Relaxed structures from a DFT study of F on O's site next to F on O's site in TiO2 (P42/mnm)

They can include metastable forms, forms that only their symmetry keeps from distorting, and reference structures, such as a clean host or a free molecule. Many lattices were held, and may come from another functional. Learned potentials proposed many of the starting structures, and made any amorphous part.

A supercell with the defect (2 F, 94 O and 48 Ti atoms, charge +2), relaxed in r2SCAN:
144
Lattice="0 9.1924 8.8595 9.1924 0 -8.8595 0 9.1924 -8.8595" pbc="T T T"
O 7.786 7.79 -14.764
Ti 9.187 9.166 -14.766
O 8.288 10.088 -13.291
Ti 6.88 11.492 -13.229
O 7.787 7.788 -11.826
Ti 4.59 9.193 -11.804
Ti 9.141 9.16 -11.83
O 5.995 10.59 -11.81
O 7.795 12.389 -11.81
Ti 6.922 6.909 -10.368
O 8.295 5.499 -10.34
O 5.501 8.295 -10.338
O 3.698 10.09 -10.336
O 8.297 10.092 -10.339
Ti 6.894 11.488 -10.317
O 5.494 12.891 -10.337
O 8.3 14.687 -10.333
Ti 9.185 0.024 -8.86
O 7.775 3.187 -8.859
Ti 4.712 4.7 -8.86
O 6.01 6.01 -8.86
O 3.197 7.785 -8.859
O 7.799 7.798 -8.86
Ti 4.585 9.168 -8.859
Ti 9.185 9.176 -8.86
O 5.998 10.591 -8.86
O 7.794 12.388 -8.859
O 7.798 16.988 -8.86
O 8.282 0.911 -7.39
O 5.495 3.683 -7.4
O 3.694 5.477 -7.398
O 8.295 5.499 -7.379
Ti 2.278 6.879 -7.391
Ti 6.923 6.909 -7.352
O 0.893 8.294 -7.387
O 5.502 8.295 -7.381
O 3.698 10.09 -7.383
O 8.299 10.092 -7.38
Ti 2.297 11.496 -7.403
Ti 6.9 11.482 -7.402
O 5.495 12.89 -7.383
O 8.3 14.687 -7.386
Ti 6.918 16.099 -7.391
Ti 6.982 2.383 -7.29
O 6.007 1.415 -5.92
O 3.186 3.181 -5.92
O 7.804 3.212 -5.892
Ti 4.554 4.557 -5.917
O 1.407 5.998 -5.905
O 5.993 5.991 -5.916
O 3.204 7.796 -5.917
O 7.788 7.787 -5.893
Ti 4.591 9.193 -5.915
Ti 9.149 9.152 -5.89
O 1.398 10.591 -5.909
O 5.995 10.59 -5.909
O 3.198 12.39 -5.909
O 7.795 12.389 -5.909
Ti 4.607 13.784 -5.915
O 5.989 15.185 -5.918
Ti 2.313 11.488 -4.49
Ti 6.88 11.491 -4.489
O 3.703 0.905 -4.433
Ti 2.314 2.296 -4.37
O 0.905 3.7 -4.43
O 5.489 3.691 -4.432
O 3.7 5.494 -4.437
O 8.294 5.493 -4.427
Ti 2.356 6.933 -4.443
Ti 6.837 6.856 -4.417
O 0.899 8.296 -4.432
O 5.493 8.294 -4.423
O 3.703 10.097 -4.427
O 8.288 10.088 -4.43
O 0.905 12.892 -4.429
O 5.49 12.883 -4.426
O 3.7 14.686 -4.424
O 8.294 14.685 -4.433
Ti 6.837 16.048 -4.444
Ti 2.357 16.122 -4.416
O 5.492 17.487 -4.436
O 3.197 3.198 -2.951
Ti 0.048 4.632 -2.97
O 1.405 6.001 -2.966
O 7.786 7.791 -2.955
Ti 9.181 9.172 -2.955
O 1.389 10.576 -2.968
O 7.803 12.405 -2.967
Ti 0.008 13.811 -2.953
O 1.407 15.19 -2.956
Ti 4.6 4.598 -2.945
O 5.989 5.993 -2.943
O 3.2 7.797 -2.944
Ti 4.641 9.23 -2.943
O 6.007 10.607 -2.94
O 3.185 12.373 -2.94
Ti 4.548 13.754 -2.942
O 5.992 15.184 -2.944
O 3.204 16.988 -2.942
Ti 2.212 11.404 -1.57
Ti 6.979 11.579 -1.569
Ti 2.296 2.303 -1.458
O 0.895 3.696 -1.48
O 3.691 5.493 -1.479
Ti 2.269 6.881 -1.508
Ti 6.917 6.907 -1.47
O 0.897 8.289 -1.481
O 5.499 8.311 -1.462
O 3.698 10.105 -1.459
O 8.281 10.104 -1.47
O 0.911 12.877 -1.47
O 5.494 12.876 -1.459
O 3.693 14.67 -1.462
Ti 2.272 16.077 -1.469
O 0.892 17.487 -1.474
O 1.398 1.4 0
O 3.194 3.197 0
Ti 0.007 4.613 0.001
Ti 4.608 4.621 0
O 1.394 5.99 0
O 5.995 6.003 0
O 3.182 7.779 0
Ti 4.48 9.089 0
O 1.418 10.601 -0.001
F 5.978 10.578 0
F 3.214 12.403 0
Ti 0.008 13.765 0.001
O 1.395 15.185 0
O 0.895 3.696 1.48
O 3.692 5.493 1.479
Ti 2.274 6.876 1.508
O 0.899 8.288 1.48
O 5.5 8.311 1.462
O 3.698 10.104 1.459
O 0.911 12.877 1.47
Ti 2.212 11.404 1.569
O 3.201 7.797 2.944
Ti 4.642 9.228 2.943
Ti 0.049 4.631 2.971
O 1.405 6 2.966
O 1.389 10.576 2.967
Ti 0.01 13.811 2.955
O 0.899 8.295 4.434
O 1.398 10.592 5.908

A supercell with the defect (1 F, 95 O and 48 Ti atoms, charge +1), relaxed in r2SCAN:
144
Lattice="0 9.1924 8.8595 9.1924 0 -8.8595 0 9.1924 -8.8595" pbc="T T T"
O 7.797 7.797 -14.773
Ti 9.188 9.187 -14.774
O 8.297 5.499 -13.292
Ti 6.937 6.938 -13.301
O 5.499 8.297 -13.292
O 8.299 10.093 -13.285
Ti 6.89 11.473 -13.291
O 7.793 7.793 -11.804
Ti 4.585 9.191 -11.813
O 5.996 10.589 -11.811
O 7.795 12.387 -11.811
Ti 9.173 13.789 -11.813
Ti 6.873 6.87 -10.368
O 8.286 5.494 -10.336
O 5.494 8.285 -10.336
O 3.697 10.092 -10.335
O 8.304 10.093 -10.322
Ti 6.891 11.494 -10.336
O 5.494 12.89 -10.334
O 8.293 14.684 -10.336
O 7.793 3.198 -8.86
Ti 4.607 4.609 -8.859
O 5.988 5.988 -8.86
O 3.196 7.792 -8.86
O 7.776 7.775 -8.86
Ti 9.08 9.079 -8.859
Ti 4.604 9.184 -8.86
O 5.998 10.586 -8.86
O 7.793 12.39 -8.86
O 8.295 0.898 -7.381
Ti 6.899 2.312 -7.384
O 5.491 3.698 -7.38
O 3.696 5.49 -7.38
O 8.286 5.495 -7.384
Ti 2.305 6.891 -7.382
Ti 6.874 6.871 -7.35
O 0.897 8.294 -7.381
O 5.494 8.285 -7.383
O 3.697 10.092 -7.385
O 8.304 10.092 -7.397
Ti 2.299 11.488 -7.402
Ti 6.897 11.493 -7.386
O 5.495 12.889 -7.385
O 8.293 14.684 -7.384
Ti 6.878 16.07 -7.388
O 5.993 1.399 -5.907
O 3.209 3.209 -5.889
O 7.793 3.198 -5.905
Ti 4.636 4.635 -5.889
O 1.398 5.993 -5.906
O 5.999 5.999 -5.896
O 3.197 7.793 -5.905
O 7.793 7.793 -5.916
Ti 4.588 9.194 -5.907
O 1.397 10.59 -5.912
O 5.997 10.589 -5.909
O 3.195 12.388 -5.909
O 7.796 12.387 -5.909
Ti 4.612 13.798 -5.906
Ti 9.18 13.787 -5.906
O 6 15.192 -5.904
Ti 2.284 11.482 -4.491
Ti 2.288 2.288 -4.368
O 5.496 3.702 -4.429
O 3.702 5.497 -4.429
O 8.296 5.5 -4.428
Ti 2.279 6.894 -4.43
Ti 6.935 6.941 -4.417
O 0.9 8.3 -4.425
O 5.498 8.298 -4.427
O 3.692 10.092 -4.432
O 8.3 10.093 -4.435
Ti 6.894 11.472 -4.432
O 0.898 12.885 -4.431
O 5.496 12.894 -4.43
O 3.701 14.689 -4.432
O 3.196 3.196 -2.951
Ti 0.004 4.591 -2.954
Ti 4.608 4.613 -2.953
O 1.397 5.997 -2.951
O 6 6.001 -2.956
O 3.195 7.797 -2.952
Ti 4.594 9.187 -2.954
O 5.993 10.591 -2.954
O 3.208 12.402 -2.971
O 7.793 12.39 -2.955
Ti 4.632 13.83 -2.97
O 1.397 15.185 -2.954
O 5.999 15.191 -2.964
O 3.197 16.985 -2.954
O 7.797 7.798 -2.946
Ti 0.036 9.234 -2.943
Ti 9.186 9.191 -2.944
O 1.412 10.605 -2.942
Ti 2.383 11.581 -1.57
Ti 2.299 2.297 -1.456
O 0.901 3.697 -1.476
O 3.698 5.495 -1.475
Ti 2.307 6.901 -1.475
Ti 6.876 6.883 -1.47
O 0.9 8.304 -1.463
O 5.491 8.295 -1.477
O 3.685 10.104 -1.472
O 8.294 10.09 -1.479
Ti 6.894 11.504 -1.479
O 0.909 12.878 -1.472
O 5.49 12.89 -1.48
O 3.695 14.683 -1.48
Ti 2.299 16.083 -1.477
O 0.896 17.487 -1.479
O 1.4 1.4 0
O 3.197 3.197 0
Ti 0.006 4.61 0
Ti 4.591 4.59 0
O 1.396 5.999 0
O 5.993 5.993 -0.001
O 3.199 7.795 -0.001
O 7.789 7.79 0
Ti 4.597 9.217 0
Ti 9.173 9.175 0.001
F 1.383 10.575 0
O 5.995 10.593 -0.001
O 3.18 12.373 0
Ti 0.012 13.782 -0.001
O 1.399 15.186 0
O 0.901 3.697 1.475
O 3.699 5.495 1.474
Ti 2.313 6.9 1.475
O 0.901 8.304 1.463
O 5.491 8.294 1.476
O 3.686 10.104 1.472
O 0.91 12.878 1.471
Ti 2.385 11.579 1.571
O 1.397 5.997 2.95
Ti 0.043 9.229 2.944
O 1.413 10.605 2.941
Ti 0.005 4.592 2.952
O 3.196 7.797 2.952
Ti 4.599 9.184 2.953
Ti 2.279 6.893 4.43
O 0.9 8.299 4.426
O 3.692 10.092 4.431
O 0.899 12.885 4.431
O 1.398 10.59 5.912
